Relaxed structures from a DFT study of a free-standing (110) film of 5 cation layers cut from monoclinic (P21/c) HfO2; bare

They can include metastable forms, forms that only their symmetry keeps from distorting, and reference structures, such as a clean host or a free molecule. Many lattices were held, and may come from another functional. Learned potentials proposed many of the starting structures, and made any amorphous part.

A film (10 Hf and 20 O atoms), relaxed in r2SCAN+rVV10:
30
Lattice="5.2489 0 0 -0.8223 7.2154 0 0 0 22.1" pbc="T T F"
O 3.237 2.099 6.985
O 0.493 1.965 7.063
O 2.049 6.401 7.111
Hf 4.582 3.643 7.359
O -0.619 5.714 7.382
Hf 4.438 0.357 7.479
O 1.038 3.994 8.406
Hf 1.929 2.169 8.647
Hf 1.094 5.994 8.78
O 3.657 3.435 9.041
O 0.651 0.455 9.086
O 3.31 0.554 9.198
O 2.32 5.574 10.49
O -0.316 5.434 10.605
O 1.858 2.661 10.695
Hf 4.607 0.023 10.781
Hf 3.61 3.792 11.02
O 4.483 1.977 11.409
O 1.149 0.328 11.898
Hf 1.077 5.696 12.302
O 3.03 6.683 12.594
Hf 1.031 2.198 12.674
O -0.221 4.045 12.789
O 2.381 3.971 12.764
O 2.434 1.863 14.212
O 1.069 6.33 14.195
O 4.929 1.802 14.284
Hf 3.689 3.516 14.253
Hf 2.818 7.157 14.446
O 3.5 5.311 15.115

A film (10 Hf and 20 O atoms), relaxed in r2SCAN+rVV10:
30
Lattice="5.2489 0 0 -0.8223 7.2154 0 0 0 22.3" pbc="T T F"
O 3.24 2.115 7.018
O 0.494 1.977 7.102
O 2.044 6.423 7.153
Hf 4.583 3.662 7.392
O -0.621 5.732 7.417
Hf 4.437 0.374 7.53
O 1.038 4.014 8.439
Hf 1.928 2.182 8.671
Hf 1.091 6.018 8.818
O 0.633 0.465 9.142
O 3.652 3.459 9.069
O 3.3 0.579 9.242
O 2.337 5.612 10.518
O 1.843 2.688 10.709
O -0.291 5.443 10.671
Hf 4.578 0.03 10.857
Hf 3.624 3.817 11.053
O 4.424 1.969 11.459
O 1.127 0.347 11.934
Hf 1.074 5.687 12.348
Hf 1.047 2.27 12.631
O 2.403 4.038 12.74
O 3.007 6.652 12.732
O -0.225 3.999 12.807
O 0.489 6.265 14.177
O 2.211 2.067 14.255
Hf 3.632 3.376 14.298
O 4.886 1.71 14.359
Hf 3.943 6.854 14.449
O 3.425 5.1 15.282
